Relaxed structures from a DFT study of interstitial C at the coincidence interface of B20 CoSi(001) with Ta-terminated WC-type TaN(0001)

They can include metastable forms and reference structures, such as a clean host or a free molecule. Learned potentials proposed many of the starting structures, and made any amorphous part.

A periodic cell (CCo80N63Si80Ta84), relaxed in r2SCAN with the first 74 atoms held:
308
Lattice="8.7644 0 0 -4.3822 17.5288 0 -0.3116 -1.0505 22.454" pbc="T T T"
Co 3.882 3.992 0.503
Co -0.502 4.121 0.508
Co 3.947 8.681 0.545
Co -0.561 8.758 0.528
Si 7.466 1.862 0.631
Si 3.067 6.29 0.577
Si -1.336 6.476 0.585
Si 2.982 1.716 0.663
Si 3.086 10.933 0.671
Si -1.466 11.014 0.71
Co -0.606 13.179 0.732
Co -0.593 17.106 0.742
Co 4.016 17.264 0.721
Co 4.055 13.082 0.756
Si 3.081 15.164 0.82
Si 1.692 13.062 0.906
Si -1.637 15.138 0.925
Si 1.684 17.248 0.906
Si 1.688 8.6 0.998
Si 1.69 4.043 1.128
Si 6.053 4.155 1.085
Co 0.833 6.434 1.306
Co 5.19 6.435 1.349
Si 6.054 8.641 1.275
Co 0.816 10.894 1.315
Co 5.2 1.917 1.366
Co 0.803 1.946 1.489
Co 0.853 15.151 1.524
Si -2.711 17.23 1.525
Co 5.17 10.843 1.577
Si -2.705 12.961 1.594
Co -3.662 15.147 1.78
N -0.018 4.941 19.437
N -0.019 -0.039 19.543
N 2.909 -0.026 19.532
N 5.828 0.007 19.532
N 7.292 2.448 19.5
N 1.429 2.474 19.473
N 4.379 2.505 19.486
N 2.913 4.954 19.464
N 5.825 4.983 19.461
N -1.473 7.415 19.494
N 1.437 7.44 19.463
N 4.38 7.473 19.518
N 0.001 9.927 19.483
N 2.921 9.933 19.542
N -2.922 9.959 19.544
N -1.463 12.439 19.6
N 1.44 12.474 19.552
N 4.381 12.469 19.633
N -2.93 14.991 19.624
N 0.008 15.025 19.561
N 2.909 14.967 19.618
Ta -1.467 4.138 20.834
Ta 2.89 1.722 20.862
Ta 2.886 6.648 20.875
Ta -1.422 9.074 20.869
Ta 4.372 -0.806 21.004
Ta 7.263 -0.847 20.96
Ta 0.023 1.628 21.005
Ta 5.803 1.726 21.044
Ta 1.437 4.118 21.017
Ta 4.364 4.226 20.956
Ta 0.008 6.552 20.969
Ta 5.821 6.644 21.05
Ta 1.441 9.048 21.025
Ta 4.381 9.159 21.033
Ta 0.008 11.543 21.02
Ta 2.894 11.606 20.99
Ta -1.439 14.159 20.99
Ta 1.46 -0.855 21.132
Ta 1.414 14.095 21.057
Ta -2.907 11.592 21.153
Ta 4.412 14.145 21.185
Co -1.399 5.435 2.611
Co 2.994 5.396 2.641
Co 7.339 0.99 2.727
Si 3.886 3.235 2.724
Si -0.532 3.274 2.726
Si -0.491 7.729 2.706
Si 3.86 7.706 2.715
Co 2.949 9.84 2.703
Co -1.385 9.891 2.743
Co 3.022 1.006 2.815
Si -0.465 12.104 2.866
Si 3.825 12.081 2.912
Co 2.939 14.16 2.882
Si -0.485 16.388 2.941
Co -1.385 14.208 2.979
Si 3.796 16.436 2.964
Si 0.852 5.48 3.452
Si 5.244 5.476 3.467
Si 0.844 9.897 3.526
Si 5.244 1.046 3.574
Si 0.829 1.072 3.63
Co 1.74 3.213 3.59
Co 6.115 3.207 3.566
Co 1.728 7.645 3.574
Co 6.123 7.646 3.573
Si 5.233 9.879 3.623
Si 0.849 14.221 3.707
Co -2.649 12.008 3.783
Co 1.711 12 3.779
Si -3.555 14.231 3.82
Co 1.713 16.345 3.8
Co -2.655 16.365 3.823
Co -0.469 4.16 4.823
Co 3.94 4.151 4.823
Si 3.047 6.303 4.848
Si -1.329 6.309 4.867
Co 3.916 8.545 4.883
Co -0.47 8.56 4.874
Co 3.928 -0.23 5.035
Co 8.286 -0.229 5.037
Si 3.039 1.905 4.965
Si 7.415 1.908 4.958
Si -1.323 10.688 5.04
Si 3.035 10.67 5.034
Co -0.467 12.912 5.08
Co 3.897 12.901 5.08
Si 3.024 15.049 5.144
Si -1.342 15.061 5.157
Si 1.654 4.115 5.67
Si 6.078 4.094 5.686
Co 0.788 6.36 5.726
Co 5.198 6.361 5.723
Si 1.667 8.499 5.732
Co 5.208 1.944 5.809
Co 0.784 1.964 5.817
Si 6.076 8.497 5.762
Si 1.643 -0.274 5.897
Co 0.794 10.719 5.906
Co 5.173 10.729 5.914
Si -2.712 12.861 5.947
Si 1.668 12.854 5.934
Si 1.671 17.232 5.895
Co -3.604 15.112 6.018
Co 0.798 15.095 5.996
Co 2.986 5.416 6.941
Si 3.874 3.273 7.016
Co -1.367 5.412 6.987
Co 2.971 1.055 7.121
Co 7.379 1.051 7.126
Si -0.517 3.287 7.148
Si 3.887 7.658 7.087
Si -0.526 7.645 7.154
Co -1.386 9.787 7.154
Co 2.975 9.771 7.15
Si -0.522 12.025 7.323
Si 3.859 12.021 7.339
Co -1.416 14.185 7.29
Co 2.973 14.177 7.281
Si -0.522 16.433 7.283
Si 3.855 16.452 7.368
Si 5.299 5.457 7.794
Co 1.716 3.27 7.884
Si 0.808 5.452 7.855
Co 1.695 7.598 7.923
Si 5.254 1.124 7.981
Si 0.789 1.152 8.024
Co 6.16 3.2 7.957
Co 6.146 7.577 8.006
Si 0.822 9.809 8.02
Si 5.276 9.844 8.014
Si 0.846 14.241 8.135
Co -2.678 16.445 8.147
Co 1.711 11.946 8.155
Co -2.65 11.979 8.191
Si -3.567 14.263 8.151
Co 1.747 16.393 8.18
Co 3.97 4.17 9.032
Si 3.01 6.243 9.141
Co 3.934 8.54 9.238
Co 3.907 -0.12 9.329
Si 3.025 2.012 9.298
Co -0.493 4.202 9.331
Co -0.496 8.497 9.382
Co -0.492 12.96 9.485
Co 3.869 12.95 9.519
Co 8.261 -0.081 9.561
Si 3.021 10.621 9.624
Si -1.362 15.182 9.605
Si -1.345 10.706 9.742
Si -1.359 6.291 9.787
Si 3.005 15.117 9.844
Si 7.392 2.092 9.914
Si 1.963 4.219 9.935
Co 5.049 6.232 9.937
Si 6.018 4.218 9.998
Co 5.049 2.143 10.116
Co 0.921 2.225 10.138
Co 0.953 6.233 10.067
Si 1.739 8.34 10.065
Si 6.015 8.419 10.144
Si 5.992 -0.059 10.204
Si 1.756 0.041 10.169
Si 1.633 12.805 10.247
Si -2.73 12.991 10.247
Co 0.838 10.511 10.289
Co 5.206 10.672 10.284
Co 0.75 15.197 10.31
Co -3.52 15.271 10.328
C 4.291 7.59 10.948
Ta 4.337 4.16 12.11
Ta 2.897 1.597 12.158
Ta 7.304 4.064 12.24
Ta 2.863 6.673 12.2
Ta -1.441 9.254 12.222
Ta -1.455 14.179 12.25
Ta -0.024 1.528 12.277
Ta 5.847 1.594 12.325
Ta 1.381 4.126 12.29
Ta -0.053 6.66 12.262
Ta 5.841 6.689 12.296
Ta 4.342 9.186 12.29
Ta 2.918 11.649 12.264
Ta 0.001 11.755 12.316
Ta 4.356 14.085 12.333
Ta 2.925 16.574 12.283
Ta -0.014 16.686 12.278
Ta 1.448 9.242 12.406
Ta -2.931 11.684 12.442
Ta 1.48 14.181 12.42
Ta -2.97 16.599 12.439
N 1.438 2.421 13.704
N 4.359 2.462 13.668
N -0.048 5 13.727
N 2.898 4.967 13.677
N 5.821 4.962 13.676
N -1.486 7.516 13.733
N 1.433 7.485 13.741
N 4.362 7.495 13.746
N -0.017 -0.087 13.824
N 5.826 -0.078 13.77
N 2.903 -0.05 13.765
N 7.299 2.45 13.754
N -0.024 10.03 13.782
N 2.912 9.998 13.804
N 5.828 9.982 13.782
N -1.464 12.513 13.822
N 1.449 12.479 13.813
N -2.931 14.939 13.812
N -0.016 14.998 13.784
N 2.929 14.962 13.841
N 4.381 12.472 13.852
Ta 2.905 1.627 15.143
Ta 1.44 4.131 15.139
Ta 4.36 4.133 15.105
Ta 7.281 4.132 15.144
Ta 2.901 6.638 15.144
Ta -0.017 1.619 15.185
Ta 5.825 1.622 15.178
Ta -0.022 6.648 15.159
Ta 5.823 6.641 15.16
Ta 1.444 9.147 15.214
Ta 4.369 9.146 15.207
Ta -1.477 9.152 15.182
Ta -0.012 11.659 15.234
Ta 2.913 11.651 15.237
Ta -1.467 14.153 15.237
Ta -2.931 16.642 15.249
Ta 2.908 16.645 15.226
Ta -0.014 16.654 15.207
Ta -2.928 11.65 15.265
Ta 1.451 14.149 15.259
Ta 4.375 14.142 15.267
N 1.445 2.462 16.603
N 4.365 2.468 16.594
N 7.286 2.455 16.614
N -0.014 4.962 16.59
N 2.905 4.961 16.579
N 5.82 4.966 16.585
N -1.48 7.466 16.611
N 1.445 7.467 16.613
N 4.368 7.47 16.617
N -0.012 9.976 16.649
N -0.013 -0.05 16.669
N 2.909 -0.042 16.65
N 5.829 -0.041 16.654
N 2.913 9.977 16.664
N 5.83 9.975 16.666
N -1.471 12.484 16.699
N 1.454 12.479 16.69
N 4.374 12.48 16.714
N -2.932 14.976 16.71
N -0.013 14.987 16.687
N 2.916 14.977 16.705
Ta 2.907 1.634 18.045
Ta -1.48 4.128 18.022
Ta 1.445 4.131 18.043
Ta 4.367 4.138 18.031
Ta -0.015 6.623 18.045
Ta 2.909 6.628 18.035
Ta -0.017 1.624 18.077
Ta 5.826 1.635 18.078
Ta 5.825 6.633 18.064
Ta -1.473 9.127 18.067
Ta 1.454 9.131 18.089
Ta 4.375 9.136 18.105
Ta -0.008 11.638 18.121
Ta 2.916 11.638 18.133
Ta -1.467 14.148 18.149
Ta 1.452 14.149 18.146
Ta -2.934 16.653 18.145
Ta -0.011 16.666 18.11
Ta 2.908 16.653 18.118
Ta -2.93 11.641 18.165
Ta 4.375 14.145 18.188

A periodic cell (CCo80N63Si80Ta84), relaxed in r2SCAN with the first 74 atoms held:
308
Lattice="8.7644 0 0 -4.3822 17.5288 0 -0.3116 -1.0505 22.454" pbc="T T T"
Co 3.882 3.992 0.503
Co -0.502 4.121 0.508
Co 3.947 8.681 0.545
Co -0.561 8.758 0.528
Si 7.466 1.862 0.631
Si 3.067 6.29 0.577
Si -1.336 6.476 0.585
Si 2.982 1.716 0.663
Si 3.086 10.933 0.671
Si -1.466 11.014 0.71
Co -0.606 13.179 0.732
Co -0.593 17.106 0.742
Co 4.016 17.264 0.721
Co 4.055 13.082 0.756
Si 3.081 15.164 0.82
Si 1.692 13.062 0.906
Si -1.637 15.138 0.925
Si 1.684 17.248 0.906
Si 1.688 8.6 0.998
Si 1.69 4.043 1.128
Si 6.053 4.155 1.085
Co 0.833 6.434 1.306
Co 5.19 6.435 1.349
Si 6.054 8.641 1.275
Co 0.816 10.894 1.315
Co 5.2 1.917 1.366
Co 0.803 1.946 1.489
Co 0.853 15.151 1.524
Si -2.711 17.23 1.525
Co 5.17 10.843 1.577
Si -2.705 12.961 1.594
Co -3.662 15.147 1.78
N -0.018 4.941 19.437
N -0.019 -0.039 19.543
N 2.909 -0.026 19.532
N 5.828 0.007 19.532
N 7.292 2.448 19.5
N 1.429 2.474 19.473
N 4.379 2.505 19.486
N 2.913 4.954 19.464
N 5.825 4.983 19.461
N -1.473 7.415 19.494
N 1.437 7.44 19.463
N 4.38 7.473 19.518
N 0.001 9.927 19.483
N 2.921 9.933 19.542
N -2.922 9.959 19.544
N -1.463 12.439 19.6
N 1.44 12.474 19.552
N 4.381 12.469 19.633
N -2.93 14.991 19.624
N 0.008 15.025 19.561
N 2.909 14.967 19.618
Ta -1.467 4.138 20.834
Ta 2.89 1.722 20.862
Ta 2.886 6.648 20.875
Ta -1.422 9.074 20.869
Ta 4.372 -0.806 21.004
Ta 7.263 -0.847 20.96
Ta 0.023 1.628 21.005
Ta 5.803 1.726 21.044
Ta 1.437 4.118 21.017
Ta 4.364 4.226 20.956
Ta 0.008 6.552 20.969
Ta 5.821 6.644 21.05
Ta 1.441 9.048 21.025
Ta 4.381 9.159 21.033
Ta 0.008 11.543 21.02
Ta 2.894 11.606 20.99
Ta -1.439 14.159 20.99
Ta 1.46 -0.855 21.132
Ta 1.414 14.095 21.057
Ta -2.907 11.592 21.153
Ta 4.412 14.145 21.185
Co -1.408 5.438 2.614
Co 2.985 5.401 2.644
Co 7.332 0.996 2.729
Si 3.878 3.241 2.727
Si -0.54 3.278 2.728
Si -0.5 7.73 2.707
Si 3.85 7.707 2.716
Co 2.94 9.843 2.704
Co -1.394 9.893 2.745
Co 3.014 1.014 2.817
Si -0.476 12.104 2.866
Si 3.817 12.082 2.908
Co 2.931 14.163 2.88
Si -0.492 16.394 2.94
Co -1.394 14.212 2.979
Si 3.79 16.441 2.96
Si 0.84 5.486 3.455
Si 5.232 5.483 3.471
Si 0.831 9.898 3.528
Si 0.821 1.083 3.631
Si 5.235 1.058 3.576
Co 1.729 3.225 3.592
Co 6.103 3.219 3.57
Co 1.715 7.65 3.576
Co 6.11 7.651 3.573
Si 5.22 9.881 3.625
Si 0.839 14.227 3.706
Co -2.662 12.011 3.785
Co 1.698 12.004 3.775
Si -3.563 14.236 3.817
Co -2.664 16.377 3.819
Co 1.703 16.358 3.794
Co -0.487 4.173 4.829
Co 3.921 4.165 4.831
Si -1.349 6.318 4.871
Si 3.027 6.31 4.858
Co -0.491 8.566 4.878
Co 3.896 8.55 4.886
Co 3.913 -0.213 5.032
Co 8.269 -0.212 5.031
Si 3.026 1.923 4.968
Si 7.399 1.923 4.959
Si -1.344 10.69 5.046
Si 3.016 10.676 5.032
Co -0.486 12.919 5.078
Co 3.883 12.908 5.072
Si 3.008 15.062 5.13
Si -1.352 15.074 5.15
Si 1.64 4.131 5.678
Si 6.054 4.112 5.694
Co 0.767 6.368 5.73
Co 5.178 6.37 5.729
Si 1.642 8.503 5.735
Co 0.767 1.983 5.815
Co 5.19 1.967 5.815
Si 6.052 8.5 5.765
Si 6.036 -0.277 5.89
Si 1.631 -0.249 5.889
Co 0.767 10.727 5.913
Co 5.155 10.732 5.918
Si -2.729 12.871 5.946
Si 1.645 12.86 5.926
Co -3.62 15.138 5.998
Co 0.782 15.112 5.993
Si 3.858 3.297 7.034
Co -1.404 5.429 6.996
Co 2.964 5.435 6.966
Co 2.958 1.08 7.123
Co 7.352 1.076 7.125
Si 3.853 7.66 7.092
Co 2.941 9.781 7.141
Si -0.546 3.304 7.15
Si -0.553 7.649 7.168
Co -1.423 9.785 7.166
Si -0.554 12.033 7.321
Si 3.837 12.036 7.315
Co -1.429 14.21 7.278
Co 2.939 14.193 7.257
Si -0.538 16.459 7.281
Si 3.832 16.476 7.355
Si 5.262 5.497 7.828
Co 1.692 3.286 7.885
Si 0.783 5.461 7.858
Co 1.659 7.599 7.933
Si 5.234 1.149 7.987
Si 0.769 1.179 8.018
Co 6.132 3.234 7.979
Co 6.116 7.571 8.022
Si 0.78 9.805 8.023
Si 5.234 9.835 8.029
Si -3.568 14.313 8.105
Si 0.82 14.253 8.132
Co -2.695 16.482 8.136
Co -2.677 11.983 8.198
Co 1.688 11.961 8.151
Co 1.719 16.416 8.171
Co 3.96 4.213 9.057
Si 3.009 6.292 9.21
Co 3.888 8.492 9.228
Co 3.884 -0.091 9.34
Si 3.007 2.041 9.306
Co -0.543 4.223 9.329
Co -0.528 8.493 9.409
Co 3.857 13.09 9.433
Co 8.234 -0.045 9.534
Si 2.928 10.517 9.512
Co -0.543 12.969 9.477
Si -1.375 15.239 9.606
Si -1.411 10.689 9.776
Si 2.97 15.189 9.825
Si 7.369 2.119 9.927
Si 1.942 4.242 9.928
Si -1.387 6.317 9.855
Si 5.988 4.272 10.021
Co 5.033 2.166 10.123
Co 0.9 2.262 10.144
Co 0.903 6.211 10.063
Co 5.012 6.333 10.078
Si 1.743 8.3 10.097
Si 5.976 -0.046 10.204
Si 1.714 0.08 10.172
Si 5.975 8.392 10.155
Si 1.559 12.808 10.241
Si -2.728 13.101 10.211
Co 0.813 10.497 10.292
Co 5.049 10.578 10.267
Co 0.728 15.201 10.313
Co -3.534 15.332 10.314
C 4.485 12.286 11.035
Ta 4.344 4.15 12.11
Ta 2.891 6.632 12.132
Ta 2.905 1.595 12.155
Ta 7.322 4.056 12.234
Ta -1.449 9.242 12.235
Ta -0.017 1.521 12.275
Ta 5.854 1.59 12.327
Ta 1.402 4.14 12.301
Ta -0.036 6.677 12.272
Ta 5.869 6.653 12.298
Ta 4.334 9.12 12.251
Ta 2.923 11.62 12.281
Ta 0.002 11.746 12.317
Ta 4.382 14.082 12.342
Ta -1.427 14.184 12.258
Ta 2.94 16.566 12.278
Ta -0.002 16.683 12.288
Ta 1.45 9.216 12.4
Ta 1.488 14.173 12.419
Ta -2.951 16.6 12.441
Ta -2.877 11.672 12.459
N 1.447 2.423 13.699
N 4.367 2.455 13.672
N 5.831 4.947 13.672
N -0.035 4.996 13.728
N 2.908 4.972 13.661
N -1.473 7.513 13.738
N 1.447 7.472 13.73
N 4.378 7.465 13.716
N -0.005 -0.091 13.823
N 2.915 -0.051 13.772
N 5.836 -0.081 13.772
N 7.309 2.446 13.751
N -0.02 10.018 13.78
N 2.928 9.978 13.795
N 5.832 9.965 13.781
N -1.446 12.507 13.837
N 1.46 12.474 13.817
N -2.924 14.936 13.82
N 0.001 14.994 13.792
N 2.947 14.955 13.839
N 4.394 12.459 13.853
Ta 2.913 1.624 15.144
Ta 1.446 4.125 15.14
Ta 4.369 4.126 15.106
Ta 7.29 4.125 15.143
Ta 2.912 6.632 15.127
Ta -0.009 1.615 15.184
Ta 5.832 1.618 15.179
Ta -0.013 6.642 15.159
Ta 5.83 6.633 15.156
Ta -1.47 9.145 15.186
Ta 1.454 9.14 15.209
Ta 4.375 9.135 15.191
Ta 2.921 11.642 15.237
Ta -0.001 11.651 15.235
Ta -1.459 14.149 15.24
Ta -0.005 16.65 15.211
Ta 2.918 16.639 15.226
Ta -2.919 11.641 15.272
Ta 1.462 14.143 15.259
Ta 4.384 14.135 15.271
Ta -2.923 16.637 15.251
N 1.45 2.459 16.603
N 4.37 2.465 16.595
N 7.292 2.452 16.613
N -0.009 4.959 16.589
N 2.91 4.96 16.575
N 5.825 4.962 16.583
N -1.475 7.461 16.611
N 1.452 7.461 16.607
N 4.372 7.464 16.609
N -0.005 9.97 16.65
N -0.008 -0.052 16.67
N 2.915 -0.044 16.652
N 5.835 -0.044 16.654
N 2.921 9.968 16.66
N 5.832 9.966 16.665
N -1.464 12.479 16.701
N 1.46 12.475 16.691
N 4.38 12.474 16.716
N -2.925 14.973 16.713
N -0.005 14.983 16.688
N 2.923 14.974 16.706
Ta 2.91 1.632 18.046
Ta -1.478 4.127 18.022
Ta 1.448 4.13 18.043
Ta 4.37 4.137 18.031
Ta -0.012 6.621 18.045
Ta 2.912 6.626 18.032
Ta -0.014 1.623 18.076
Ta 5.829 1.633 18.078
Ta 5.828 6.63 18.062
Ta -1.471 9.124 18.067
Ta 1.457 9.128 18.088
Ta 4.377 9.132 18.101
Ta -0.004 11.635 18.121
Ta 2.919 11.635 18.132
Ta -1.464 14.145 18.15
Ta 1.455 14.147 18.147
Ta -2.932 16.651 18.146
Ta -0.008 16.664 18.11
Ta 2.911 16.651 18.118
Ta -2.927 11.638 18.166
Ta 4.378 14.142 18.189

A periodic cell (CCo80N63Si80Ta84), relaxed in r2SCAN with the first 74 atoms held:
308
Lattice="8.7644 0 0 -4.3822 17.5288 0 -0.3116 -1.0505 22.454" pbc="T T T"
Co 3.882 3.992 0.503
Co -0.502 4.121 0.508
Co 3.947 8.681 0.545
Co -0.561 8.758 0.528
Si 7.466 1.862 0.631
Si 3.067 6.29 0.577
Si -1.336 6.476 0.585
Si 2.982 1.716 0.663
Si 3.086 10.933 0.671
Si -1.466 11.014 0.71
Co -0.606 13.179 0.732
Co -0.593 17.106 0.742
Co 4.016 17.264 0.721
Co 4.055 13.082 0.756
Si 3.081 15.164 0.82
Si 1.692 13.062 0.906
Si -1.637 15.138 0.925
Si 1.684 17.248 0.906
Si 1.688 8.6 0.998
Si 1.69 4.043 1.128
Si 6.053 4.155 1.085
Co 0.833 6.434 1.306
Co 5.19 6.435 1.349
Si 6.054 8.641 1.275
Co 0.816 10.894 1.315
Co 5.2 1.917 1.366
Co 0.803 1.946 1.489
Co 0.853 15.151 1.524
Si -2.711 17.23 1.525
Co 5.17 10.843 1.577
Si -2.705 12.961 1.594
Co -3.662 15.147 1.78
N -0.018 4.941 19.437
N -0.019 -0.039 19.543
N 2.909 -0.026 19.532
N 5.828 0.007 19.532
N 7.292 2.448 19.5
N 1.429 2.474 19.473
N 4.379 2.505 19.486
N 2.913 4.954 19.464
N 5.825 4.983 19.461
N -1.473 7.415 19.494
N 1.437 7.44 19.463
N 4.38 7.473 19.518
N 0.001 9.927 19.483
N 2.921 9.933 19.542
N -2.922 9.959 19.544
N -1.463 12.439 19.6
N 1.44 12.474 19.552
N 4.381 12.469 19.633
N -2.93 14.991 19.624
N 0.008 15.025 19.561
N 2.909 14.967 19.618
Ta -1.467 4.138 20.834
Ta 2.89 1.722 20.862
Ta 2.886 6.648 20.875
Ta -1.422 9.074 20.869
Ta 4.372 -0.806 21.004
Ta 7.263 -0.847 20.96
Ta 0.023 1.628 21.005
Ta 5.803 1.726 21.044
Ta 1.437 4.118 21.017
Ta 4.364 4.226 20.956
Ta 0.008 6.552 20.969
Ta 5.821 6.644 21.05
Ta 1.441 9.048 21.025
Ta 4.381 9.159 21.033
Ta 0.008 11.543 21.02
Ta 2.894 11.606 20.99
Ta -1.439 14.159 20.99
Ta 1.46 -0.855 21.132
Ta 1.414 14.095 21.057
Ta -2.907 11.592 21.153
Ta 4.412 14.145 21.185
Co -1.412 5.436 2.614
Co 2.982 5.398 2.644
Co 7.324 0.991 2.726
Si 3.873 3.237 2.727
Si -0.545 3.274 2.727
Si -0.502 7.725 2.708
Si 3.848 7.702 2.716
Co 2.938 9.838 2.702
Co -1.396 9.888 2.744
Co 3.01 1.011 2.818
Si -0.478 12.098 2.865
Si 3.813 12.076 2.908
Co 2.926 14.156 2.877
Si -0.499 16.387 2.939
Co -1.398 14.206 2.978
Si 3.782 16.434 2.959
Si 0.836 5.482 3.455
Si 5.227 5.477 3.472
Si 0.829 9.89 3.528
Si 0.813 1.074 3.627
Si 5.227 1.05 3.577
Co 1.724 3.22 3.591
Co 6.096 3.214 3.568
Co 1.713 7.643 3.577
Co 6.107 7.645 3.572
Si 5.217 9.873 3.623
Si 0.833 14.216 3.704
Co -2.664 12 3.78
Co 1.696 11.995 3.774
Si -3.572 14.225 3.816
Co 1.695 16.347 3.793
Co -2.672 16.365 3.819
Co -0.495 4.169 4.825
Co 3.913 4.157 4.833
Si -1.354 6.312 4.873
Si 3.024 6.304 4.862
Co 3.895 8.542 4.887
Co -0.492 8.556 4.878
Co 3.898 -0.224 5.031
Co 8.254 -0.225 5.028
Si 3.014 1.913 4.971
Si 7.384 1.915 4.952
Si -1.348 10.678 5.045
Si 3.011 10.664 5.034
Co -0.49 12.905 5.075
Co 3.872 12.895 5.073
Si 2.993 15.041 5.133
Si -1.369 15.055 5.151
Si 1.633 4.127 5.676
Si 6.044 4.106 5.694
Co 0.763 6.361 5.731
Co 5.171 6.365 5.732
Si 1.642 8.494 5.739
Co 0.753 1.978 5.797
Co 5.176 1.956 5.822
Si 6.049 8.49 5.766
Si 1.614 -0.269 5.886
Co 0.766 10.71 5.907
Co 5.149 10.718 5.917
Si -2.742 12.845 5.94
Si 1.64 12.842 5.93
Si 1.634 17.233 5.886
Co -3.637 15.099 6.004
Co 0.766 15.089 5.99
Si 3.844 3.288 7.04
Co -1.414 5.424 6.995
Co 2.957 5.431 6.972
Co 2.946 1.065 7.128
Co 7.318 1.067 7.11
Si -0.562 3.3 7.139
Si 3.852 7.658 7.107
Co 2.943 9.771 7.144
Si -0.555 7.638 7.171
Co -1.421 9.768 7.165
Si -0.552 12.004 7.319
Si 3.827 12.01 7.332
Co -1.448 14.163 7.271
Co 2.933 14.167 7.269
Si -0.562 16.43 7.272
Si 3.792 16.442 7.319
Si 5.253 5.495 7.831
Co 1.675 3.28 7.876
Si 0.775 5.459 7.86
Co 1.66 7.593 7.938
Si 5.203 1.135 7.999
Si 0.745 1.172 7.964
Co 6.118 3.228 7.977
Co 6.112 7.569 8.03
Si 0.795 9.795 8.028
Si 5.23 9.827 8.026
Si -3.607 14.24 8.134
Si 0.808 14.22 8.124
Co -2.727 16.429 8.094
Co 1.683 11.929 8.153
Co -2.68 11.955 8.188
Co 1.68 16.39 8.166
Co 3.949 4.21 9.06
Si 3.005 6.291 9.225
Si 2.985 2.029 9.306
Co -0.545 4.218 9.322
Co 3.895 8.518 9.252
Co 3.88 -0.18 9.378
Co 8.146 -0.052 9.425
Co -0.517 8.485 9.409
Co -0.526 12.927 9.475
Co 3.822 12.922 9.501
Si -1.415 15.102 9.53
Si 3.003 10.594 9.639
Si -1.37 10.686 9.748
Si 2.954 15.093 9.834
Si 7.345 2.112 9.906
Si 1.921 4.228 9.922
Si -1.387 6.32 9.879
Si 1.499 0.011 10.048
Si 5.985 4.275 10.015
Co 0.872 2.228 10.116
Co 5.023 2.172 10.112
Co 0.902 6.217 10.066
Co 5.012 6.338 10.077
Si 1.756 8.317 10.09
Si 5.983 -0.06 10.207
Si 5.978 8.413 10.155
Si 1.601 12.789 10.246
Si -2.775 12.971 10.245
Co 0.818 10.501 10.294
Co 5.182 10.645 10.294
Co -3.596 15.209 10.269
Co 0.724 15.151 10.296
C 2.961 -0.102 11.103
Ta 4.359 4.176 12.114
Ta 2.901 6.652 12.131
Ta 2.918 1.671 12.218
Ta 7.325 4.066 12.232
Ta 4.338 9.148 12.245
Ta -1.441 9.247 12.227
Ta -1.437 14.147 12.25
Ta -0.001 1.543 12.285
Ta 5.865 1.594 12.335
Ta 1.402 4.176 12.301
Ta -0.032 6.681 12.275
Ta 5.875 6.657 12.296
Ta 2.931 11.642 12.251
Ta 0.006 11.746 12.317
Ta 4.376 14.091 12.327
Ta 2.969 16.574 12.266
Ta 0.016 16.668 12.329
Ta 1.468 9.237 12.395
Ta -2.93 11.66 12.444
Ta 1.5 14.167 12.418
Ta -2.902 16.605 12.414
N 1.443 2.445 13.724
N 4.382 2.464 13.7
N -0.034 5.009 13.733
N 2.913 4.989 13.662
N 5.836 4.96 13.677
N -1.469 7.523 13.735
N 1.452 7.487 13.725
N 4.382 7.481 13.713
N 0.01 -0.08 13.817
N 2.936 -0.05 13.804
N 5.86 -0.062 13.794
N 7.312 2.461 13.755
N -0.016 10.024 13.777
N 2.935 9.992 13.782
N 5.835 9.967 13.769
N -1.457 12.505 13.821
N 1.46 12.472 13.812
N 4.391 12.461 13.845
N -2.921 14.942 13.807
N 0.004 14.984 13.8
N 2.947 14.961 13.833
Ta 1.45 4.135 15.145
Ta 4.373 4.135 15.113
Ta 7.294 4.135 15.147
Ta 2.916 6.643 15.126
Ta -0.001 1.621 15.185
Ta 2.92 1.633 15.163
Ta 5.841 1.625 15.185
Ta 5.834 6.642 15.156
Ta -0.01 6.652 15.159
Ta 1.457 9.147 15.206
Ta 4.38 9.14 15.189
Ta -1.467 9.151 15.182
Ta 2.923 11.647 15.23
Ta -0.002 11.655 15.232
Ta -1.457 14.151 15.235
Ta -2.919 16.64 15.248
Ta 2.927 16.645 15.223
Ta 0.004 16.651 15.226
Ta -2.92 11.647 15.263
Ta 1.464 14.145 15.259
Ta 4.387 14.141 15.264
N 1.452 2.467 16.61
N 4.376 2.471 16.604
N 7.297 2.458 16.617
N -0.007 4.966 16.591
N 2.914 4.968 16.578
N 5.828 4.969 16.585
N -1.473 7.467 16.611
N 1.455 7.468 16.607
N 4.375 7.47 16.609
N -0.004 9.974 16.647
N -0.003 -0.05 16.671
N 2.917 -0.043 16.659
N 5.843 -0.041 16.66
N 2.922 9.974 16.657
N 5.834 9.971 16.661
N -1.465 12.481 16.698
N 1.462 12.476 16.688
N 4.38 12.477 16.711
N -2.924 14.974 16.711
N -0.003 14.981 16.692
N 2.926 14.976 16.704
Ta 2.912 1.634 18.05
Ta -1.476 4.13 18.023
Ta 1.45 4.133 18.044
Ta 4.371 4.14 18.033
Ta -0.011 6.625 18.045
Ta 2.914 6.63 18.032
Ta -0.012 1.625 18.077
Ta 5.832 1.636 18.081
Ta 5.829 6.634 18.062
Ta -1.47 9.127 18.066
Ta 1.458 9.13 18.086
Ta 4.378 9.136 18.1
Ta -0.004 11.637 18.119
Ta 2.92 11.637 18.13
Ta -1.463 14.146 18.148
Ta 1.457 14.148 18.146
Ta -2.93 16.652 18.145
Ta -0.006 16.665 18.113
Ta 2.914 16.652 18.118
Ta -2.927 11.64 18.163
Ta 4.379 14.143 18.186
